Relaxed structures from a DFT study of O on As's site at the intrinsic stacking fault on (111) in GaAs (F-43m)

They can include metastable forms, forms that only their symmetry keeps from distorting, and reference structures, such as a clean host or a free molecule. Many lattices were held, and may come from another functional. Learned potentials proposed many of the starting structures, and made any amorphous part.

A periodic cell with the fault and a point defect at one site (95 As, 96 Ga and 1 O atoms, charge +1), relaxed in r2SCAN:
192
Lattice="12.0318 -6.9465 0 0 13.8931 0 0 0 26.2312" pbc="T T T"
As 10.029 -3.473 2.446
As 0.001 0 2.442
As 4.011 -0.002 2.446
As 8.022 0 2.431
As 2.004 3.474 2.446
As 10.026 3.474 2.446
As 4.011 6.946 2.431
As 8.023 6.944 2.446
As 2.008 10.421 2.446
As 6.03 -3.481 2.45
As 6.004 3.466 2.45
As 0.001 6.962 2.45
Ga 8.037 -4.64 3.281
Ga 2.004 -1.156 3.261
Ga 6.021 -1.161 3.253
Ga 10.028 -1.152 3.252
Ga 0.001 2.313 3.261
Ga 3.997 2.307 3.281
Ga 8.018 2.313 3.252
Ga 2.006 5.794 3.253
Ga 6.013 5.786 3.252
Ga 10.03 5.79 3.261
Ga 0.001 9.279 3.281
Ga 4.017 9.26 3.253
As 2.007 -1.157 5.73
As 6.024 -1.161 5.712
As 10.028 -1.149 5.711
As 0.002 2.317 5.73
As 8.015 2.313 5.711
As 2.006 5.798 5.711
As 6.01 5.786 5.711
As 10.027 5.789 5.73
As 4.019 9.259 5.712
As 8.047 -4.644 5.754
As 3.988 2.303 5.755
As 0.001 9.291 5.755
Ga 4.021 -2.32 6.521
Ga 8.031 -2.315 6.533
Ga 6.013 1.152 6.533
Ga 10.024 1.166 6.533
Ga 0.002 4.642 6.521
Ga 4.004 4.632 6.533
Ga 8.014 4.627 6.521
Ga 2.011 8.113 6.533
Ga 6.022 8.098 6.533
Ga 10.063 -5.808 6.581
Ga 1.972 1.139 6.581
Ga 0.002 11.619 6.581
As 4.022 -2.32 8.974
As 8.029 -2.311 8.991
As 6.015 1.152 8.991
As 10.022 1.164 8.991
As 0.001 4.644 8.974
As 4.004 4.635 8.991
As 8.012 4.627 8.974
As 2.012 8.111 8.991
As 6.019 8.098 8.991
As 10.058 -5.805 9.084
As 1.977 1.142 9.084
As 0.001 11.614 9.085
Ga 6.026 -3.477 9.798
Ga 10.038 -3.458 9.809
Ga 4.018 -0.015 9.809
Ga 8.022 0.002 9.82
Ga 1.995 3.489 9.809
Ga 6.007 3.469 9.798
Ga 10.01 3.478 9.809
Ga 4.012 6.948 9.82
Ga 8.016 6.932 9.809
Ga 0.001 6.959 9.798
Ga 2.024 10.424 9.809
Ga 0.002 0.002 10.066
As 6.032 -3.482 12.264
As 10.094 -3.542 12.268
O 0 0.002 12.303
As 3.916 -0.022 12.268
As 8.021 0.001 12.287
As 1.938 3.404 12.269
As 6 3.465 12.264
As 10.053 3.567 12.268
As 4.012 6.947 12.287
As 8.116 6.924 12.268
As 0 6.966 12.264
As 1.979 10.513 12.268
Ga 10.25 -5.916 13.018
Ga 1.78 1.029 13.017
Ga 0.001 11.832 13.02
Ga 8.051 -2.356 13.108
Ga 4.03 -2.326 13.104
Ga 5.963 1.152 13.108
Ga 10.047 1.205 13.108
Ga 3.979 4.589 13.109
Ga 8.002 4.621 13.105
Ga 0 4.654 13.104
Ga 6.067 8.099 13.108
Ga 1.985 8.152 13.108
As 10.086 -5.823 15.505
As 1.946 1.123 15.504
As 0 11.645 15.506
As 4.027 -2.325 15.561
As 8.034 -2.325 15.566
As 6.001 1.151 15.565
As 10.028 1.173 15.565
As 0 4.649 15.561
As 3.998 4.621 15.566
As 8.005 4.621 15.561
As 2.004 8.119 15.565
As 6.03 8.097 15.565
Ga 6.03 -3.481 16.394
Ga 10.045 -3.49 16.356
Ga 3.987 -0.008 16.356
Ga 8.022 0 16.381
Ga 1.987 3.456 16.356
Ga 6.002 3.465 16.394
Ga 10.032 3.497 16.357
Ga 4.011 6.946 16.381
Ga 8.045 6.938 16.356
Ga 0.001 6.962 16.394
Ga 2.001 10.443 16.356
Ga 0 0 16.463
As 10.029 -3.489 18.818
As 3.996 0.002 18.818
As 8.021 -0.002 18.833
As 2.002 3.457 18.818
As 6.014 3.47 18.841
As 10.036 3.481 18.818
As -0.001 6.946 18.841
As 4.01 6.945 18.833
As 8.034 6.949 18.818
As 1.994 10.428 18.818
As 6.017 10.417 18.841
As 0 13.891 18.891
Ga 6.008 -1.155 19.647
Ga 10.026 -1.169 19.647
Ga 8.029 2.318 19.647
Ga 2.005 5.778 19.647
Ga 6.023 5.792 19.647
Ga 4.002 9.264 19.647
Ga 0 2.323 19.674
Ga 4.007 2.312 19.656
Ga 10.018 5.782 19.674
Ga 0 9.264 19.656
Ga 8.025 9.258 19.656
Ga 2.013 12.729 19.674
As 6.012 -1.158 22.107
As 10.026 -1.164 22.107
As 0 2.318 22.127
As 4.009 2.313 22.111
As 8.024 2.315 22.107
As 2.005 5.783 22.107
As 6.019 5.788 22.107
As 10.022 5.784 22.127
As 0 9.261 22.111
As 4.007 9.262 22.107
As 8.022 9.259 22.112
As 2.009 12.731 22.127
Ga 8.02 -2.317 22.928
Ga 2.007 1.157 22.939
Ga 6.017 1.156 22.928
Ga 10.027 1.154 22.928
Ga 0 4.634 22.943
Ga 4.012 4.63 22.928
Ga 8.017 4.627 22.943
Ga 2.005 8.101 22.928
Ga 6.015 8.103 22.928
Ga 10.025 8.103 22.939
Ga 0 11.574 22.939
Ga 4.015 11.573 22.943
As 10.026 -5.79 25.397
As 4.016 -2.32 25.402
As 8.022 -2.318 25.388
As 2.006 1.157 25.397
As 6.015 1.156 25.388
As 10.027 1.157 25.388
As 0 4.636 25.402
As 4.01 4.629 25.389
As 8.016 4.626 25.402
As 2.005 8.104 25.388
As 6.017 8.103 25.388
As 0 11.576 25.397
Ga 6.024 -3.479 26.218
Ga 10.027 -3.474 26.214
Ga 0 -0.001 26.212
Ga 4.012 -0.001 26.214
Ga 8.022 -0.001 26.204
Ga 2.006 3.473 26.214
Ga 6.009 3.467 26.218
Ga 10.027 3.471 26.214
Ga 4.011 6.945 26.204
Ga 8.021 6.945 26.214
Ga 0.001 6.954 26.218
Ga 2.006 10.418 26.214

A periodic cell with the fault and a point defect at one site (95 As, 96 Ga and 1 O atoms, charge +1), relaxed in r2SCAN:
192
Lattice="12.0318 -6.9465 0 0 13.8931 0 0 0 26.2312" pbc="T T T"
As 6.018 -3.475 2.441
As 10.024 -3.473 2.429
As 4.011 -0.001 2.436
As 8.022 -0.003 2.441
As 2.005 3.473 2.437
As 6.017 3.473 2.429
As 10.024 3.472 2.441
As 0.001 6.948 2.441
As 4.009 6.948 2.441
As 8.019 6.944 2.441
As 2.005 10.417 2.429
As -0.001 13.892 2.436
Ga 8.025 -4.634 3.26
Ga 12.029 -4.631 3.251
Ga 6.016 -1.159 3.256
Ga 10.03 -1.161 3.26
Ga 4.012 2.316 3.251
Ga 8.017 2.313 3.26
Ga 2.005 5.788 3.257
Ga 6.012 5.786 3.26
Ga 10.026 5.788 3.257
Ga 0 9.266 3.26
Ga 4.01 9.266 3.26
Ga 2.005 12.732 3.251
As 8.027 -4.635 5.722
As 12.029 -4.63 5.714
As 6.016 -1.158 5.716
As 10.033 -1.161 5.722
As 4.011 2.317 5.715
As 8.014 2.312 5.722
As 2.004 5.789 5.716
As 6.008 5.785 5.722
As 10.026 5.789 5.716
As -0.001 9.27 5.722
As 4.01 9.27 5.722
As 2.004 12.734 5.714
Ga 4.011 -2.305 6.545
Ga 8.022 -2.316 6.53
Ga 2.005 1.158 6.517
Ga 6.007 1.152 6.545
Ga 10.026 1.158 6.53
Ga 0.009 4.627 6.545
Ga 4 4.627 6.545
Ga 8.02 4.631 6.53
Ga 12.03 4.642 6.545
Ga 2.005 8.106 6.53
Ga 6.015 8.105 6.53
Ga 10.034 8.098 6.545
As 10.042 -5.794 9.013
As 4.007 -2.297 9.012
As 8.017 -2.312 8.987
As 2.004 1.159 8.987
As 5.999 1.153 9.012
As 10.026 1.159 8.989
As 0.013 4.621 9.012
As 3.996 4.622 9.012
As 8.024 4.634 8.987
As 2.005 8.101 8.987
As 6.015 8.105 8.989
As 0.002 11.596 9.013
Ga 6.013 -3.47 9.809
Ga 10.022 -3.469 9.803
Ga 8.018 0.004 9.81
Ga 6.02 3.477 9.803
Ga 10.029 3.476 9.81
Ga -0.001 6.944 9.81
Ga 4.011 6.945 9.81
Ga 8.024 6.95 9.81
Ga 2.005 10.416 9.803
Ga 0.03 0.019 9.862
Ga 3.979 0.019 9.862
Ga 2.005 3.439 9.861
As 6.012 -3.471 12.281
As 10.017 -3.467 12.269
As 8.018 0.005 12.281
As 12.03 -0.003 12.281
As 6.025 3.48 12.268
As 10.031 3.475 12.281
As 4.012 6.944 12.281
As 8.024 6.952 12.281
As 2.005 10.41 12.269
As 0.033 0.02 12.379
As 3.978 0.02 12.379
As 2.005 3.438 12.378
Ga 10.019 -5.772 13.103
Ga 8.014 -2.311 13.099
Ga 12.014 -2.316 13.103
Ga 6.023 1.175 13.103
Ga 10.026 1.159 13.105
Ga 4.028 4.631 13.103
Ga 8.027 4.636 13.099
Ga 2.005 8.098 13.099
Ga 6.016 8.106 13.104
Ga 0.01 11.565 13.103
Ga 4 11.565 13.103
Ga 2.006 1.16 13.373
As 10.116 -5.764 15.562
As 8.008 -2.306 15.566
As 3.947 -2.248 15.562
O 2.01 1.163 15.569
As 5.928 1.183 15.562
As 10.028 1.159 15.571
As 0.026 4.544 15.562
As 3.988 4.543 15.562
As 8.037 4.64 15.565
As 2.007 8.089 15.566
As 6.017 8.105 15.571
As 0.066 11.644 15.562
Ga 0.211 0.123 16.3
Ga 3.799 0.126 16.298
Ga 2.007 3.226 16.297
Ga 10.013 -3.462 16.402
Ga 5.986 -3.437 16.393
Ga 7.976 0.01 16.393
Ga 6.033 3.484 16.401
Ga 10.059 3.51 16.394
Ga 0.017 6.903 16.394
Ga 3.997 6.902 16.393
Ga 8.069 6.957 16.394
Ga 2.008 10.403 16.401
As 10.026 -3.473 18.849
As 0.061 0.034 18.773
As 3.951 0.035 18.773
As 8.014 0.01 18.838
As 12.028 -0.013 18.838
As 2.006 3.403 18.772
As 6.019 3.474 18.848
As 10.04 3.474 18.838
As 4.016 6.934 18.837
As 8.03 6.956 18.838
As 2.006 10.418 18.849
As 6.004 10.421 18.838
Ga 5.99 -1.142 19.605
Ga 2.007 5.756 19.604
Ga 10.054 5.803 19.606
Ga 8.019 -4.622 19.665
Ga 2.006 -1.158 19.67
Ga 10.018 -1.16 19.665
Ga 0.001 2.315 19.67
Ga 4.012 2.316 19.67
Ga 8.025 2.323 19.665
Ga 6.026 5.787 19.665
Ga 0.008 9.254 19.665
Ga 4.006 9.254 19.665
As 8.016 -4.629 22.116
As 2.006 -1.158 22.118
As 10.022 -1.157 22.116
As 5.994 -1.146 22.075
As 0.002 2.313 22.118
As 4.01 2.314 22.118
As 8.027 2.318 22.116
As 2.006 5.762 22.075
As 6.022 5.79 22.116
As 10.049 5.8 22.076
As 0.001 9.254 22.116
As 4.011 9.254 22.116
Ga 10.025 -5.789 22.931
Ga 8.005 -2.307 22.917
Ga 2.007 1.156 22.941
Ga 6.018 1.157 22.931
Ga 10.027 1.156 22.941
Ga -0.001 4.63 22.931
Ga 4.013 4.631 22.931
Ga 8.039 4.639 22.917
Ga 2.006 8.083 22.917
Ga 6.017 8.103 22.941
Ga 0.001 11.574 22.931
Ga 4.011 11.574 22.931
As 4.012 -2.318 25.387
As 8.013 -2.312 25.378
As 2.006 1.156 25.394
As 6.017 1.155 25.387
As 10.026 1.156 25.395
As 0.001 4.631 25.387
As 4.01 4.631 25.387
As 8.03 4.634 25.378
As 12.03 4.629 25.387
As 2.005 8.093 25.378
As 6.016 8.102 25.395
As 10.025 8.101 25.387
Ga 6.016 -3.474 26.213
Ga 10.022 -3.472 26.198
Ga 4.012 -0.002 26.21
Ga 8.021 -0.002 26.213
Ga 2.006 3.473 26.21
Ga 6.021 3.475 26.199
Ga 10.026 3.472 26.213
Ga 0.001 6.945 26.213
Ga 4.01 6.945 26.213
Ga 8.022 6.945 26.213
Ga 2.006 10.413 26.199
Ga 0 13.891 26.21

A periodic cell with the fault and a point defect at one site (95 As, 96 Ga and 1 O atoms, charge +1), relaxed in r2SCAN:
192
Lattice="12.0318 -6.9465 0 0 13.8931 0 0 0 26.2312" pbc="T T T"
Ga 10.042 -3.481 0.007
Ga 6.003 3.466 0.008
Ga 2.007 10.437 0.007
As 6.021 -3.474 2.44
As 8.025 -0.003 2.44
As 10.021 3.472 2.44
As 8.017 6.943 2.44
As 0.001 6.952 2.44
As 4.01 6.952 2.44
As 10.05 -3.487 2.48
As -0.001 0 2.451
As 4.011 0 2.452
As 2.005 3.474 2.452
As 5.992 3.46 2.481
As 2.005 10.447 2.48
Ga 6.021 -1.16 3.255
Ga 10.032 -1.157 3.259
Ga 2.005 -1.116 3.302
Ga 0.036 2.295 3.302
Ga 3.974 2.295 3.303
Ga 8.018 2.311 3.259
Ga 12.029 2.321 3.259
Ga 2.006 5.795 3.255
Ga 6.01 5.789 3.259
Ga 10.022 5.786 3.255
Ga 4.014 9.268 3.259
Ga 8.024 9.258 3.259
As 6.011 -1.156 5.712
As 10.025 -1.155 5.718
As 8.022 2.314 5.718
As 12.029 2.314 5.718
As 2.004 5.785 5.712
As 6.015 5.791 5.718
As 10.028 5.791 5.711
As 4.012 9.261 5.718
As 8.018 9.261 5.718
As 2.004 -1.114 5.804
As 0.037 2.293 5.804
As 3.971 2.294 5.804
Ga 10.022 -5.787 6.528
Ga 8.017 -2.313 6.521
Ga 12.028 -2.313 6.528
Ga 6.019 1.159 6.528
Ga 10.026 1.158 6.542
Ga 4.013 4.634 6.528
Ga 8.024 4.633 6.52
Ga 12.03 4.627 6.528
Ga 2.005 8.101 6.521
Ga 6.015 8.104 6.541
Ga 4.01 11.573 6.529
Ga 2.004 1.158 6.804
As 10.113 -5.775 8.976
As 8.007 -2.308 8.973
As 3.952 -2.245 8.976
O 2.004 1.157 8.997
As 5.924 1.172 8.976
As 10.024 1.158 8.996
As 0.03 4.546 8.976
As 3.977 4.546 8.976
As 8.032 4.638 8.973
As 2.003 8.089 8.973
As 6.014 8.104 8.995
As 0.055 11.647 8.976
Ga 0.209 0.122 9.732
Ga 3.792 0.125 9.728
Ga 2.004 3.226 9.73
Ga 10.013 -3.466 9.802
Ga 5.989 -3.434 9.817
Ga 7.972 0.003 9.817
Ga 6.027 3.48 9.801
Ga 10.051 3.512 9.817
Ga 0.02 6.904 9.817
Ga 3.988 6.904 9.817
Ga 8.066 6.949 9.817
Ga 2.004 10.406 9.801
As 0.057 0.033 12.215
As 3.951 0.034 12.214
As 2.005 3.405 12.215
As 6.005 -3.465 12.273
As 10.012 -3.465 12.262
As 8.008 0.004 12.273
As 6.029 3.481 12.261
As 10.036 3.481 12.273
As 0.001 6.934 12.273
As 4.008 6.933 12.273
As 8.033 6.951 12.273
As 2.005 10.403 12.261
Ga 10.046 -5.782 13.068
Ga 3.993 -2.301 13.067
Ga 8.01 -2.31 13.105
Ga 5.993 1.165 13.067
Ga 10.025 1.157 13.097
Ga 0.004 4.609 13.067
Ga 4.005 4.609 13.067
Ga 8.031 4.636 13.106
Ga 2.004 8.092 13.105
Ga 6.015 8.104 13.096
Ga 0.016 11.591 13.067
Ga 2.004 1.157 13.176
As 10.039 -5.794 15.542
As 4.011 -2.302 15.541
As 6.005 1.152 15.541
As 0.012 4.624 15.541
As 4.001 4.624 15.541
As 0.002 11.591 15.541
As 8.025 -2.317 15.565
As 2.006 1.158 15.615
As 10.027 1.158 15.561
As 8.019 4.63 15.565
As 2.006 8.108 15.565
As 6.017 8.104 15.561
Ga 6.013 -3.469 16.378
Ga 10.038 -3.478 16.372
Ga 4.02 -0.004 16.403
Ga 8.017 0.002 16.378
Ga 2.007 3.483 16.403
Ga 6.008 3.468 16.372
Ga 10.032 3.478 16.378
Ga 0.003 6.942 16.378
Ga 4.011 6.941 16.378
Ga 8.028 6.949 16.378
Ga 12.026 6.943 16.404
Ga 2.007 10.432 16.372
As 6.015 -3.471 18.835
As 10.03 -3.474 18.83
As 8.02 0.001 18.836
As 6.015 3.472 18.83
As 10.03 3.475 18.836
As 0.002 6.943 18.835
As 4.011 6.944 18.835
As 8.025 6.948 18.835
As 2.007 10.423 18.83
As 4.016 -0.002 18.854
As 2.007 3.478 18.854
As 12.029 6.944 18.854
Ga 8.023 -4.629 19.653
Ga 6.022 -1.16 19.669
Ga 10.027 -1.159 19.653
Ga -0.001 2.317 19.664
Ga 4.015 2.317 19.664
Ga 8.022 2.317 19.654
Ga 2.007 5.794 19.669
Ga 6.018 5.788 19.653
Ga 10.023 5.786 19.67
Ga 0.003 9.262 19.653
Ga 4.011 9.262 19.653
Ga 2.007 12.733 19.664
As 8.024 -4.63 22.114
As 2.007 -1.159 22.122
As 6.022 -1.16 22.129
As 10.029 -1.159 22.114
As 0.001 2.316 22.122
As 4.014 2.317 22.122
As 8.021 2.316 22.114
As 2.007 5.795 22.129
As 6.017 5.788 22.114
As 10.023 5.786 22.129
As 0.003 9.263 22.114
As 4.011 9.264 22.114
Ga 10.027 -5.788 22.94
Ga 4.012 -2.316 22.94
Ga 8.03 -2.319 22.945
Ga 2.007 1.158 22.936
Ga 6.019 1.158 22.941
Ga 10.028 1.158 22.93
Ga 0.001 4.632 22.94
Ga 4.013 4.632 22.941
Ga 8.015 4.627 22.945
Ga 2.007 8.113 22.945
Ga 6.018 8.105 22.93
Ga 0.002 11.577 22.94
As 10.027 -5.789 25.402
As 4.012 -2.314 25.402
As 8.034 -2.322 25.408
As 2.006 1.158 25.396
As 6.017 1.157 25.403
As 10.027 1.158 25.39
As 0.003 4.632 25.402
As 4.011 4.632 25.403
As 8.01 4.624 25.409
As 2.006 8.119 25.408
As 6.017 8.105 25.39
As 0 11.578 25.402
Ga 6.021 -3.474 26.212
Ga 0.003 0.002 26.215
Ga 4.009 0.002 26.215
Ga 8.026 -0.002 26.212
Ga 2.007 3.471 26.215
Ga 10.024 3.472 26.212
Ga 8.019 6.945 26.212
Ga 0.002 6.951 26.212
Ga 4.011 6.951 26.212

A periodic cell with the fault and a point defect at one site (95 As, 96 Ga and 1 O atoms, charge +1), relaxed in r2SCAN:
192
Lattice="12.0318 -6.9465 0 0 13.8931 0 0 0 26.2312" pbc="T T T"
Ga 0.002 -0.002 0.255
As 10.058 -3.554 2.427
As 6.007 -3.466 2.432
As 3.924 0.016 2.428
As 8.022 0.001 2.442
As 1.977 3.392 2.427
As 6.028 3.481 2.432
As 10.084 3.541 2.427
As 0.001 6.935 2.431
As 4.013 6.947 2.443
As 8.111 6.962 2.428
As 1.951 10.487 2.427
O 0.002 13.886 2.438
Ga 1.793 -1.035 3.168
Ga 0.002 2.075 3.171
Ga 10.243 5.911 3.168
Ga 8.014 -4.625 3.256
Ga 5.972 -1.151 3.262
Ga 10.045 -1.197 3.262
Ga 4.022 2.322 3.257
Ga 8.05 2.353 3.262
Ga 1.99 5.749 3.262
Ga 6.063 5.796 3.262
Ga 0.002 9.253 3.256
Ga 3.986 9.299 3.262
As 1.945 -1.122 5.641
As 0 2.248 5.643
As 10.087 5.825 5.641
As 8.022 -4.629 5.708
As 10.023 -1.167 5.706
As 6.009 -1.147 5.707
As 4.011 2.317 5.709
As 8.033 2.319 5.706
As 2.01 5.78 5.707
As 6.024 5.8 5.707
As 0.001 9.263 5.708
As 4 9.266 5.707
Ga 10.025 -5.787 6.536
Ga 3.985 -2.298 6.474
Ga 8.014 -2.317 6.53
Ga 2.007 1.16 6.536
Ga 6.018 1.168 6.531
Ga 10.035 1.155 6.53
Ga 0.001 4.603 6.475
Ga 4.02 4.629 6.531
Ga 8.048 4.648 6.474
Ga 1.999 8.101 6.531
Ga 6.016 8.115 6.531
Ga 0.001 11.578 6.537
As 3.988 -2.301 8.943
As 0 4.607 8.944
As 8.043 4.646 8.943
As 10.027 -5.788 8.983
As 8.016 -2.312 8.98
As 2.004 1.159 8.983
As 6.019 1.163 8.98
As 10.028 1.154 8.98
As 4.016 4.634 8.98
As 2.004 8.101 8.98
As 6.012 8.11 8.98
As 0 11.58 8.983
Ga 5.999 -3.462 9.788
Ga 10.024 -3.471 9.803
Ga 0 0.002 9.811
Ga 4.011 0.003 9.803
Ga 8.021 0.002 9.808
Ga 2.007 3.475 9.803
Ga 6.032 3.484 9.788
Ga 10.027 3.474 9.803
Ga 0 6.93 9.788
Ga 4.011 6.948 9.808
Ga 8.02 6.95 9.803
Ga 2.005 10.42 9.803
As 12.03 -6.945 12.275
As 6.007 -3.468 12.261
As 10.026 -3.471 12.271
As 4.01 0 12.271
As 8.02 0.001 12.273
As 12.03 -0.007 12.26
As 2.003 3.475 12.271
As 6.022 3.479 12.26
As 10.024 3.475 12.271
As 4.01 6.947 12.274
As 8.019 6.947 12.271
As 2.005 10.421 12.271
Ga 10.023 -5.787 13.099
Ga 4.008 -2.315 13.107
Ga 8.015 -2.316 13.095
Ga 12.03 -2.315 13.106
Ga 2.005 1.159 13.099
Ga 6.014 1.163 13.095
Ga 10.028 1.156 13.095
Ga 4.012 4.63 13.096
Ga 8.02 4.632 13.106
Ga 12.03 4.63 13.099
Ga 2 8.103 13.095
Ga 6.014 8.109 13.096
As 10.024 -5.788 15.569
As 4.013 -2.316 15.578
As 8.02 -2.316 15.566
As 2.005 1.159 15.569
As 6.013 1.16 15.566
As 10.027 1.159 15.566
As -0.001 4.635 15.577
As 4.01 4.63 15.567
As 8.017 4.63 15.577
As 2.003 8.106 15.566
As 6.016 8.106 15.566
As -0.001 11.578 15.568
Ga 6.021 -3.476 16.399
Ga 10.025 -3.473 16.392
Ga -0.001 0.001 16.387
Ga 4.01 0.002 16.392
Ga 8.02 0.001 16.384
Ga 2.005 3.473 16.392
Ga 6.009 3.471 16.398
Ga 10.027 3.474 16.391
Ga 4.01 6.947 16.384
Ga 8.02 6.948 16.392
Ga -0.001 6.954 16.397
Ga 2.003 10.42 16.392
As -0.001 0 18.847
As 8.02 0 18.843
As 4.01 6.947 18.843
As 6.026 -3.479 18.86
As 10.027 -3.473 18.853
As 4.009 -0.001 18.854
As 2.003 3.474 18.853
As 6.003 3.467 18.86
As 10.025 3.475 18.853
As 8.021 6.946 18.853
As -0.001 6.96 18.859
As 2.005 10.421 18.853
Ga 8.035 -4.638 19.688
Ga 2.002 -1.156 19.666
Ga 6.018 -1.159 19.664
Ga 10.026 -1.154 19.663
Ga -0.001 2.313 19.667
Ga 3.996 2.308 19.688
Ga 8.017 2.315 19.663
Ga 2.004 5.793 19.663
Ga 6.013 5.787 19.664
Ga 10.028 5.79 19.666
Ga -0.001 9.278 19.687
Ga 4.013 9.261 19.664
As 2.006 -1.158 22.134
As 6.019 -1.161 22.123
As 10.028 -1.153 22.122
As 0 2.317 22.134
As 8.016 2.315 22.123
As 2.004 5.794 22.123
As 6.012 5.786 22.123
As 10.025 5.788 22.134
As 4.016 9.261 22.123
As 8.046 -4.645 22.162
As 3.986 2.302 22.162
As 0 9.29 22.16
Ga 4.016 -2.318 22.94
Ga 8.027 -2.315 22.941
Ga 6.013 1.154 22.941
Ga 10.024 1.163 22.94
Ga 0 4.638 22.939
Ga 4.005 4.631 22.941
Ga 8.016 4.629 22.939
Ga 2.008 8.11 22.941
Ga 6.02 8.101 22.941
Ga 10.064 -5.81 22.985
Ga 1.969 1.137 22.985
Ga 0 11.62 22.984
As 4.009 -2.313 25.397
As 8.022 -2.313 25.399
As 6.018 1.158 25.399
As 10.026 1.156 25.399
As 0.001 4.629 25.396
As 4.012 4.634 25.4
As 8.024 4.633 25.396
As 2.007 8.103 25.399
As 6.016 8.105 25.4
As 10.066 -5.811 25.486
As 1.968 1.137 25.486
As 0.001 11.62 25.485
Ga 6.015 -3.47 26.207
Ga 10.024 -3.47 26.21
Ga 4.016 0.003 26.211
Ga 8.022 0.001 26.219
Ga 2.011 3.477 26.21
Ga 6.02 3.476 26.207
Ga 10.027 3.469 26.21
Ga 0.001 6.944 26.207
Ga 4.012 6.948 26.22
Ga 8.019 6.95 26.211
Ga 2.007 10.415 26.21
